Relaxed crystal structures

RbLa2CuSe4 (Cmcm), relaxed in HSE06:
{"group": "Cmcm", "cell": {"a": 4.323, "b": 14.856, "c": 14.818}, "sites": [["Rb", "4c", 0, 0.1075, 0.25], ["La", "8f", 0, 0.3655, 0.0619], ["Cu", "4c", 0, 0.8379, 0.25], ["Se", "4a", 0, 0, 0], ["Se", "4c", 0, 0.4271, 0.25], ["Se", "8f", 0, 0.2611, 0.6138]]}

La2ZnPdO6 (P21/c), relaxed in HSE06:
{"group": "P2_1/c", "cell": {"a": 5.556, "b": 5.675, "c": 9.636, "beta": 125.15}, "sites": [["La", "4e", 0.261, 0.0496, 0.7496], ["Zn", "2a", 0, 0, 0], ["Pd", "2d", 0.5, 0, 0.5], ["O", "4e", 0.1686, 0.023, 0.2554], ["O", "4e", 0.2586, 0.7018, 0.0457], ["O", "4e", 0.348, 0.2143, 0.0474]]}

Tl2LaCl5 (Pnma), relaxed in HSE06:
{"group": "Pnma", "cell": {"a": 13.229, "b": 8.967, "c": 8.289}, "sites": [["Tl", "8d", 0.1725, 0.004, 0.0435], ["La", "4c", 0.0047, 0.25, 0.5733], ["Cl", "4c", 0.0089, 0.25, 0.9154], ["Cl", "4c", 0.1787, 0.25, 0.378], ["Cl", "4c", 0.2978, 0.25, 0.8374], ["Cl", "8d", 0.077, 0.5419, 0.6606]]}

LaAlH6 (R-3m), relaxed in HSE06:
{"group": "R-3m", "cell": {"a": 6.511, "c": 6.275}, "sites": [["La", "3a", 0, 0, 0], ["Al", "3b", 0, 0, 0.5], ["H", "18h", 0.1179, 0.8821, 0.6752]]}

LuH3 (P-3c1), relaxed in HSE06:
{"group": "P-3c1", "cell": {"a": 6.134, "c": 6.419}, "sites": [["Lu", "6f", 0.6615, 0, 0.25], ["H", "2a", 0, 0, 0.25], ["H", "4d", "1/3", "2/3", 0.1841], ["H", "12g", 0.3549, 0.0348, 0.0901]]}
